Relaxed structures from a DFT study of CH3C(O)2CHC(CH2)O adsorbed on Rh(211)

They can include metastable forms and reference structures, such as a clean host or a free molecule. Learned potentials proposed many of the starting structures, and made any amorphous part.

A slab (C5H6O3Rh72), relaxed in rev-vdW-DF2 with the first 36 atoms held:
86
Lattice="10.4379 0 0 -2.0876 10.227 0 0 0 25" pbc="T T F"
Rh 9.394 0.852 6
Rh 7.307 2.557 6
Rh 5.219 4.261 6
Rh 3.131 5.966 6
Rh 1.044 7.67 6
Rh -1.044 9.375 6
Rh 3.479 0 6.778
Rh 1.392 1.704 6.778
Rh -0.696 3.409 6.778
Rh 7.654 5.114 6.778
Rh 5.567 6.818 6.778
Rh 3.479 8.523 6.778
Rh 5.915 0.852 7.556
Rh 3.827 2.557 7.556
Rh 1.74 4.261 7.556
Rh -0.348 5.966 7.556
Rh 8.002 7.67 7.556
Rh 5.915 9.375 7.556
Rh 0 0 8.334
Rh 8.35 1.704 8.334
Rh 6.263 3.409 8.334
Rh 4.175 5.114 8.334
Rh 2.088 6.818 8.334
Rh 0 8.523 8.334
Rh 2.436 0.852 9.112
Rh 0.348 2.557 9.112
Rh 8.698 4.261 9.112
Rh 6.611 5.966 9.112
Rh 4.523 7.67 9.112
Rh 2.436 9.375 9.112
Rh 6.959 0 9.89
Rh 4.871 1.704 9.89
Rh 2.783 3.409 9.89
Rh 0.696 5.114 9.89
Rh -1.392 6.818 9.89
Rh 6.959 8.523 9.89
Rh 5.211 4.255 10.645
Rh 3.125 5.962 10.647
Rh 1.034 7.66 10.646
Rh 9.38 0.832 10.679
Rh 7.305 2.533 10.674
Rh -1.061 9.37 10.674
Rh 1.377 1.677 11.428
Rh 9.732 3.377 11.419
Rh 7.636 5.086 11.394
Rh 5.55 6.797 11.393
Rh 3.453 8.505 11.396
Rh 1.359 10.214 11.426
Rh 5.895 0.857 12.166
Rh 3.811 2.566 12.191
Rh 1.757 4.262 12.178
Rh -0.338 5.958 12.168
Rh 8.001 7.658 12.167
Rh 5.902 9.362 12.164
Rh 6.253 3.401 13.012
Rh 4.18 5.111 13.016
Rh 2.09 6.822 13.02
Rh -0.008 8.507 13.01
Rh 0.03 0.012 13.064
Rh 8.371 1.746 13.107
Rh 0.355 2.596 13.741
Rh 8.672 4.298 13.691
Rh 6.598 5.952 13.691
Rh 4.505 7.656 13.695
Rh 2.451 9.359 13.693
Rh 2.475 0.829 13.802
Rh 4.891 1.671 14.41
Rh 2.789 3.446 14.441
Rh 0.65 5.15 14.409
Rh 9.013 6.774 14.406
Rh 6.855 8.38 14.435
Rh 4.793 10.139 14.437
O 7.945 9.977 15.116
O 8.26 1.295 15.173
C 9.465 0.852 15.8
C 0.02 2.018 15.751
C 2.167 0.571 15.903
C 1.453 1.83 15.997
H -0.492 9.875 16.018
H -0.372 2.903 16.272
O 2.151 2.91 16.301
H 3.13 0.588 16.428
C 9.126 0.424 17.226
H 6.324 9.814 17.193
H 10.035 0.101 17.75
H 8.671 1.264 17.768

A slab (C5H6O3Rh72), relaxed in rev-vdW-DF2 with the first 36 atoms held:
86
Lattice="10.4379 0 0 -2.0876 10.227 0 0 0 25" pbc="T T F"
Rh 9.394 0.852 6
Rh 7.307 2.557 6
Rh 5.219 4.261 6
Rh 3.131 5.966 6
Rh 1.044 7.67 6
Rh -1.044 9.375 6
Rh 3.479 0 6.778
Rh 1.392 1.704 6.778
Rh -0.696 3.409 6.778
Rh 7.654 5.114 6.778
Rh 5.567 6.818 6.778
Rh 3.479 8.523 6.778
Rh 5.915 0.852 7.556
Rh 3.827 2.557 7.556
Rh 1.74 4.261 7.556
Rh -0.348 5.966 7.556
Rh 8.002 7.67 7.556
Rh 5.915 9.375 7.556
Rh 0 0 8.334
Rh 8.35 1.704 8.334
Rh 6.263 3.409 8.334
Rh 4.175 5.114 8.334
Rh 2.088 6.818 8.334
Rh 0 8.523 8.334
Rh 2.436 0.852 9.112
Rh 0.348 2.557 9.112
Rh 8.698 4.261 9.112
Rh 6.611 5.966 9.112
Rh 4.523 7.67 9.112
Rh 2.436 9.375 9.112
Rh 6.959 0 9.89
Rh 4.871 1.704 9.89
Rh 2.783 3.409 9.89
Rh 0.696 5.114 9.89
Rh -1.392 6.818 9.89
Rh 6.959 8.523 9.89
Rh 9.38 0.842 10.65
Rh 5.208 4.244 10.648
Rh 7.303 2.548 10.652
Rh 3.107 5.96 10.677
Rh 1.025 7.652 10.68
Rh -1.052 9.353 10.672
Rh 1.382 1.682 11.398
Rh 9.728 3.386 11.394
Rh 7.639 5.09 11.394
Rh 5.545 6.791 11.393
Rh 3.459 8.505 11.41
Rh 1.377 10.2 11.41
Rh 5.937 0.864 12.182
Rh 3.852 2.538 12.196
Rh 1.746 4.25 12.174
Rh -0.351 5.949 12.17
Rh 7.986 7.666 12.172
Rh 5.909 9.38 12.176
Rh 10.424 0.002 13.015
Rh 8.349 1.693 13.033
Rh 6.265 3.404 13.019
Rh 4.167 5.103 13.013
Rh 2.119 6.872 13.098
Rh -0.01 8.562 13.091
Rh 2.389 0.905 13.686
Rh 0.334 2.577 13.7
Rh 8.699 4.236 13.699
Rh 6.612 5.939 13.693
Rh 4.572 7.623 13.672
Rh 2.427 9.445 13.719
Rh 2.75 3.391 14.411
Rh 8.947 6.676 14.437
Rh 6.937 8.457 14.406
Rh 4.879 1.75 14.473
Rh 0.67 5.043 14.452
Rh 4.875 10.114 14.478
O 1.779 6.754 15.175
O -0.188 8.051 15.165
C 1.704 9.208 15.671
C 1.076 7.804 15.808
H 0.871 9.912 15.844
C 2.916 9.872 16.159
O 4.862 0.951 16.35
H 4.263 8.197 16.441
C 4.22 9.29 16.362
H 4.855 9.83 17.075
H 0.235 6.476 17.282
C 0.825 7.405 17.258
H 1.785 7.234 17.765
H 0.272 8.198 17.779
